Relaxed structures: Cmc21 K2S3(010) on C2/c BiVO4(010)

1 cell of K2S3(010) on 2 of BiVO4(010), with [100] along [100]; the film is strained by −0.6% and −1.5% in the plane and +1.2% along its normal. The learned potential PET-MAD placed the film on the substrate, for up to three pairs of terminations. DFT then relaxed up to 6 Å on each side of the interface, with the rest of the substrate held and the rest of the film rigid, and the same atoms of each slab alone.

The interface (16 Bi, 16 K, 64 O, 24 S and 16 V atoms), relaxed in r2SCAN+rVV10:
136
Lattice="-5.1087 5.1177 0 -5.112 -5.1177 0 0 0 56" pbc="T T F"
O -4.989 -1.79 6.688
O -7.814 1.825 6.659
O -2.704 1.825 6.659
O -4.987 3.327 6.688
V -3.837 -2.558 7.614
Bi -6.379 -0.02 7.646
Bi -1.269 -0.02 7.646
V -3.836 2.559 7.614
O -4.661 -3.889 8.5
O -8.112 -1.245 8.512
O -3.001 -1.245 8.512
O -4.659 1.229 8.5
O -5.63 -1.258 9.458
O -7.146 1.259 9.457
O -2.035 1.259 9.457
O -5.629 3.86 9.458
V -6.392 -2.56 10.357
Bi -8.941 0.001 10.361
Bi -3.83 0.001 10.361
V -6.391 2.558 10.357
O -5.154 -3.247 11.297
O -7.625 -1.872 11.302
O -2.515 -1.872 11.302
O -5.153 1.871 11.297
O -5.111 -0.724 12.389
O -7.665 0.723 12.389
O -2.555 0.723 12.389
O -5.109 4.394 12.389
Bi -3.834 -2.559 13.31
V -6.388 0 13.305
V -1.278 0 13.305
Bi -3.832 2.559 13.31
O -5.676 -3.847 14.226
O -7.101 -1.271 14.226
O -1.991 -1.271 14.226
O -5.675 1.271 14.226
O -4.546 -1.271 15.294
O -8.23 1.271 15.294
O -3.12 1.271 15.294
O -4.544 3.847 15.294
Bi -6.389 -2.559 16.211
V -8.943 0 16.216
V -3.833 0 16.216
Bi -6.387 2.559 16.211
O -5.112 -4.394 17.132
O -7.666 -0.724 17.132
O -2.556 -0.723 17.132
O -5.11 0.723 17.132
O -5.111 -1.835 18.171
O -7.665 1.835 18.171
O -2.555 1.835 18.171
O -5.109 3.282 18.171
V -3.834 -2.559 19.087
Bi -6.388 0 19.092
Bi -1.278 0 19.092
V -3.832 2.559 19.087
O -4.547 -3.829 20.009
O -8.231 -1.288 20.009
O -3.12 -1.288 20.009
O -4.545 1.288 20.009
O -5.676 -1.288 21.076
O -7.1 1.288 21.076
O -1.99 1.288 21.076
O -5.674 3.829 21.076
V -6.389 -2.559 21.998
Bi -8.943 0 21.993
Bi -3.833 0 21.993
V -6.387 2.559 21.998
O -5.112 -3.282 22.914
O -7.666 -1.835 22.914
O -2.555 -1.835 22.914
O -5.11 1.835 22.914
O -2.498 0.713 23.915
O -5.123 4.387 23.92
O -5.121 -0.662 24.036
O -7.702 0.734 24.015
Bi -3.872 -2.589 24.841
V -1.26 -0.018 24.847
V -6.41 0.032 24.932
Bi -3.789 2.516 24.963
O -2.068 -1.302 25.717
O -5.644 -3.882 25.768
O -7.051 -1.252 25.85
O -5.707 1.33 25.871
O -4.634 3.744 26.704
O -3.089 1.315 26.829
O -8.181 1.235 26.901
O -4.503 -1.236 27.288
Bi -6.568 2.629 27.581
V -8.87 -0.211 27.692
Bi -6.174 -2.558 27.924
V -3.944 0.325 27.956
O -7.706 -1.08 28.578
O -4.956 -4.796 28.703
O -5.245 1.22 28.663
O -2.869 0.097 29.188
S -3.175 -2.63 30.406
S -5.207 -2.101 30.561
K -0.867 -0.105 31.092
S -7.918 0.653 31.227
K -4.703 0.992 31.243
K -7.31 -1.474 33.238
K -3.417 -2.549 33.48
S -5.382 3.276 33.837
S -2.659 0.547 33.855
S -0.638 0.17 34.284
S -5.736 0.22 35.347
S -5.37 -1.803 35.785
S -7.763 0.552 35.772
K -3.419 2.53 36.325
K -2.255 -1.434 36.604
K -4.81 -3.994 38.127
K -5.975 -0.03 38.41
S -2.811 0.756 38.946
S -5.208 3.107 38.963
S -3.191 2.76 39.401
S -3.192 -2.356 40.33
S -5.209 -2.007 40.768
S -7.925 0.756 40.782
K -0.864 -0.029 41.321
K -4.809 1.125 41.601
K -7.364 -1.435 43.123
K -3.42 -2.589 43.406
S -5.365 3.315 43.942
S -2.654 0.549 43.959
S -0.635 0.206 44.394
S -5.763 0.183 45.396
S -5.401 -1.826 45.846
S -7.77 0.551 45.846
K -3.45 2.496 46.3
K -2.272 -1.443 46.472
K -5.015 -4.187 47.941
K -5.946 -0.002 48.547
S -2.872 0.665 48.834
S -5.284 3.077 48.84
S -3.327 2.622 49.359

The strained slab of Cmc21 K2S3(010) alone (16 K and 24 S atoms), relaxed in r2SCAN+rVV10:
40
Lattice="-5.1087 5.1177 0 -5.112 -5.1177 0 0 0 32" pbc="T T F"
S -3.36 -2.532 6.477
S -5.294 -2.029 7.085
S -7.993 0.648 7.095
K -0.84 0.018 7.296
K -4.996 0.974 7.819
K -7.381 -1.435 9.367
K -3.441 -2.597 9.547
S -2.67 0.552 10.021
S -5.409 3.298 10.021
S -0.658 0.193 10.466
S -5.749 0.216 11.476
S -5.381 -1.8 11.917
S -7.774 0.555 11.904
K -3.429 2.533 12.457
K -2.265 -1.431 12.736
K -4.82 -3.991 14.259
K -5.985 -0.028 14.542
S -2.821 0.759 15.078
S -5.219 3.11 15.095
S -3.202 2.763 15.533
S -3.203 -2.353 16.462
S -5.219 -2.004 16.9
S -7.935 0.759 16.914
K -0.875 -0.026 17.453
K -4.82 1.128 17.733
K -7.375 -1.433 19.255
K -3.431 -2.586 19.538
S -2.665 0.551 20.091
S -5.375 3.317 20.074
S -0.645 0.209 20.526
S -5.773 0.186 21.528
S -5.411 -1.823 21.978
S -7.781 0.554 21.979
K -3.46 2.499 22.432
K -2.283 -1.44 22.604
K -5.025 -4.184 24.073
K -5.956 0.001 24.679
S -2.883 0.667 24.966
S -5.294 3.08 24.972
S -3.337 2.625 25.491

The interface (16 Bi, 16 K, 64 O, 24 S and 16 V atoms), relaxed in r2SCAN+rVV10:
136
Lattice="-5.1087 5.1177 0 -5.112 -5.1177 0 0 0 56" pbc="T T F"
O -4.989 -1.79 6.833
O -7.814 1.825 6.803
O -2.704 1.825 6.803
O -4.987 3.327 6.833
V -3.837 -2.558 7.759
Bi -6.379 -0.02 7.79
Bi -1.269 -0.02 7.79
V -3.836 2.559 7.759
O -4.661 -3.889 8.645
O -4.659 1.229 8.645
O -8.112 -1.245 8.656
O -3.001 -1.245 8.656
O -5.63 -1.258 9.602
O -7.146 1.259 9.601
O -2.035 1.259 9.601
O -5.629 3.86 9.602
V -6.392 -2.56 10.501
Bi -8.941 0.001 10.505
Bi -3.83 0.001 10.505
V -6.391 2.558 10.501
O -5.154 -3.247 11.441
O -7.625 -1.872 11.446
O -2.515 -1.872 11.446
O -5.153 1.871 11.441
O -5.111 -0.724 12.533
O -7.665 0.723 12.533
O -2.555 0.723 12.533
O -5.109 4.394 12.533
V -6.388 0 13.449
V -1.278 0 13.449
Bi -3.834 -2.559 13.454
Bi -3.832 2.559 13.454
O -5.676 -3.847 14.371
O -7.101 -1.271 14.371
O -1.991 -1.271 14.371
O -5.675 1.271 14.371
O -4.546 -1.271 15.439
O -8.23 1.271 15.439
O -3.12 1.271 15.439
O -4.544 3.847 15.439
Bi -6.389 -2.559 16.355
V -8.943 0 16.36
V -3.833 0 16.36
Bi -6.387 2.559 16.355
O -5.112 -4.394 17.276
O -7.666 -0.724 17.276
O -2.556 -0.723 17.276
O -5.11 0.723 17.276
O -5.111 -1.835 18.315
O -7.665 1.835 18.315
O -2.555 1.835 18.315
O -5.109 3.282 18.315
V -3.834 -2.559 19.231
Bi -6.388 0 19.236
Bi -1.278 0 19.236
V -3.832 2.559 19.231
O -4.547 -3.829 20.153
O -8.231 -1.288 20.153
O -3.12 -1.288 20.153
O -4.545 1.288 20.153
O -5.676 -1.288 21.221
O -7.1 1.288 21.221
O -1.99 1.288 21.221
O -5.674 3.829 21.221
V -6.389 -2.559 22.143
Bi -8.943 0 22.138
Bi -3.833 0 22.138
V -6.387 2.559 22.143
O -5.112 -3.282 23.059
O -7.666 -1.835 23.059
O -2.555 -1.835 23.059
O -5.11 1.835 23.059
O -5.155 -0.7 24.086
O -7.642 0.742 24.087
O -5.067 4.372 24.124
O -2.503 0.662 24.163
V -6.398 0.046 25.018
Bi -3.76 2.595 25.033
Bi -3.901 -2.482 25.081
V -1.217 -0.021 25.056
O -5.669 -3.851 25.945
O -7.149 -1.183 25.938
O -5.613 1.345 25.906
O -1.994 -1.303 26
O -4.591 -1.188 26.923
O -8.142 1.429 26.932
O -4.639 3.907 26.88
O -3.091 1.4 27.36
Bi -6.321 2.591 27.669
V -9.004 0.125 27.773
V -3.766 -0.133 28.009
Bi -6.515 -2.522 28.183
O -5.063 -4.256 28.715
O -2.517 -1.05 28.754
O -7.87 -0.586 28.777
O -4.849 0.238 29.202
S -7.014 -2.745 30.932
K -6.938 0.478 30.982
K -2.967 -0.693 31.251
S -5.217 -3.232 31.887
S -10.045 -0.16 31.876
S -5.207 1.989 33.179
S -4.791 -0.011 33.647
S -7.213 2.311 33.662
K -7.891 -0.928 34.059
K -1.574 0.289 34.434
K -4.167 -2.214 35.994
K -5.333 1.727 36.218
S -7.281 -2.604 36.755
S -9.679 -0.253 36.772
S -7.661 -0.6 37.209
S -2.55 -0.599 38.139
S -4.567 -0.249 38.577
S -7.283 2.513 38.59
K -5.334 -3.389 39.13
K -4.167 2.883 39.409
K -6.722 0.322 40.932
K -2.779 -0.832 41.215
S -7.124 -2.811 41.768
S -9.835 -0.046 41.751
S -5.107 -3.158 42.206
S -5.105 1.96 43.136
S -4.728 -0.045 43.587
S -7.121 2.31 43.573
K -7.889 -0.83 44.126
K -1.613 0.324 44.406
K -4.138 -2.188 45.934
K -5.381 1.682 46.185
S -7.3 -2.615 46.766
S -9.671 -0.24 46.764
S -7.657 -0.599 47.211
S -2.551 -0.597 48.196
S -4.562 -0.241 48.622
S -7.303 2.508 48.617
K -5.242 -3.302 49.05
K -4.269 2.792 49.204

The strained slab of Cmc21 K2S3(010) alone (16 K and 24 S atoms), relaxed in r2SCAN+rVV10:
40
Lattice="-5.1087 5.1177 0 -5.112 -5.1177 0 0 0 32" pbc="T T F"
K -6.812 0.24 6.987
K -2.674 -0.729 7.114
S -7.107 -2.8 7.549
S -9.852 -0.046 7.547
S -5.08 -3.137 7.949
S -5.072 1.982 8.979
S -4.734 -0.045 9.416
S -7.099 2.326 9.412
K -7.928 -0.867 9.972
K -1.552 0.4 10.197
K -4.138 -2.211 11.774
K -5.326 1.734 12.047
S -7.274 -2.597 12.583
S -9.672 -0.245 12.6
S -7.654 -0.593 13.038
S -2.543 -0.591 13.967
S -4.56 -0.242 14.405
S -7.276 2.521 14.418
K -5.327 -3.382 14.958
K -4.16 2.89 15.238
K -6.715 0.329 16.76
K -2.772 -0.825 17.043
S -7.117 -2.804 17.596
S -9.828 -0.038 17.579
S -5.1 -3.151 18.034
S -5.098 1.967 18.963
S -4.721 -0.038 19.415
S -7.114 2.317 19.401
K -7.882 -0.823 19.954
K -1.606 0.331 20.234
K -4.13 -2.181 21.762
K -5.374 1.689 22.014
S -7.293 -2.608 22.594
S -9.664 -0.233 22.593
S -7.65 -0.591 23.039
S -2.544 -0.59 24.024
S -7.295 2.515 24.445
S -4.555 -0.234 24.45
K -5.235 -3.294 24.878
K -4.262 2.799 25.032

The interface (16 Bi, 16 K, 64 O, 24 S and 16 V atoms), relaxed in r2SCAN+rVV10:
136
Lattice="-5.1087 5.1177 0 -5.112 -5.1177 0 0 0 56" pbc="T T F"
O -8.204 1.145 6.848
O -3.094 1.145 6.848
O -4.595 -1.139 6.853
O -4.593 3.979 6.853
Bi -6.381 -2.555 7.824
V -8.945 0.001 7.79
V -3.835 0.001 7.79
Bi -6.38 2.562 7.824
O -5.147 -4.286 8.696
O -7.616 -0.827 8.676
O -2.506 -0.827 8.676
O -5.145 0.831 8.696
O -5.132 -1.796 9.628
O -7.636 1.801 9.635
O -2.525 1.801 9.635
O -5.131 3.321 9.628
V -3.833 -2.56 10.531
Bi -6.386 -0.001 10.533
Bi -1.275 -0.001 10.533
V -3.831 2.557 10.531
O -4.519 -3.791 11.477
O -8.263 -1.323 11.471
O -3.153 -1.323 11.471
O -4.517 1.327 11.477
O -5.676 -1.288 12.579
O -7.1 1.288 12.579
O -1.99 1.288 12.579
O -5.674 3.829 12.579
V -6.389 -2.559 13.5
Bi -8.943 0 13.495
Bi -3.833 0 13.495
V -6.387 2.559 13.5
O -5.112 -3.282 14.416
O -7.666 -1.835 14.416
O -2.555 -1.835 14.416
O -5.11 1.835 14.416
O -5.111 -0.724 15.455
O -7.665 0.723 15.455
O -2.555 0.723 15.455
O -5.109 4.394 15.455
Bi -3.834 -2.559 16.376
V -6.388 0 16.371
V -1.278 0 16.371
Bi -3.832 2.559 16.376
O -5.676 -3.847 17.293
O -7.101 -1.271 17.293
O -1.991 -1.271 17.293
O -5.675 1.271 17.293
O -4.546 -1.271 18.361
O -8.23 1.271 18.361
O -3.12 1.271 18.361
O -4.544 3.847 18.361
Bi -6.389 -2.559 19.278
V -8.943 0 19.283
V -3.833 0 19.283
Bi -6.387 2.559 19.278
O -5.112 -4.394 20.199
O -7.666 -0.724 20.199
O -2.556 -0.723 20.199
O -5.11 0.723 20.199
O -5.111 -1.835 21.237
O -7.665 1.835 21.237
O -2.555 1.835 21.237
O -5.109 3.282 21.237
V -3.834 -2.559 22.153
Bi -6.388 0 22.158
Bi -1.278 0 22.158
V -3.832 2.559 22.153
O -4.547 -3.829 23.075
O -8.231 -1.288 23.075
O -3.12 -1.288 23.075
O -4.545 1.288 23.075
O -5.666 3.807 24.149
O -5.711 -1.332 24.193
O -7.076 1.326 24.159
O -2.007 1.275 24.157
V -6.406 -2.608 25.096
Bi -3.841 -0.075 25.096
Bi -8.883 0.082 25.109
V -6.354 2.577 25.088
O -5.131 -3.32 25.987
O -7.692 -1.814 26.028
O -2.496 -1.788 25.999
O -5.054 1.794 25.996
O -2.545 0.81 26.93
O -7.663 0.779 26.99
O -5.013 4.326 26.969
O -5.016 -0.817 27.181
Bi -3.804 2.564 27.707
V -1.217 0.049 27.807
V -6.44 -0.031 27.96
Bi -3.794 -2.475 28.13
O -5.623 -3.896 28.777
O -7.267 -1.222 28.846
O -1.934 -1.076 28.817
O -5.811 1.164 28.922
K -6.98 -3.075 30.989
S -3.909 -2.375 31.05
K -5.848 2.879 30.951
S -4.204 -0.478 31.875
S -6.234 -0.14 31.935
S -9.314 -0.439 33.01
S -1.113 -0.025 33.388
S -3.888 2.678 33.531
K -7.146 1.997 33.973
K -5.9 -2.026 34.335
K -3.31 0.546 35.819
K -9.611 -0.6 36.078
S -3.736 -2.58 36.631
S -6.447 0.186 36.614
S -6.828 2.191 37.069
S -6.829 -2.926 37.999
S -1.34 0.186 38.45
S -3.733 2.541 38.437
K -4.501 -0.599 38.989
K -8.446 0.555 39.269
K -5.889 3.112 40.791
K -7.057 -3.159 41.074
S -3.893 -2.373 41.61
S -6.291 -0.021 41.628
S -4.273 -0.368 42.065
S -9.383 -0.367 42.995
S -1.179 -0.018 43.433
S -3.895 2.745 43.446
K -7.055 1.96 43.986
K -5.891 -2.004 44.265
K -3.304 0.602 45.793
K -4.548 4.472 46.045
S -3.729 -2.567 46.624
S -6.466 0.176 46.625
S -6.823 2.192 47.07
S -6.829 -2.924 48.055
S -1.36 0.181 48.477
S -3.729 2.549 48.482
K -4.408 -0.511 48.91
K -8.547 0.464 49.063
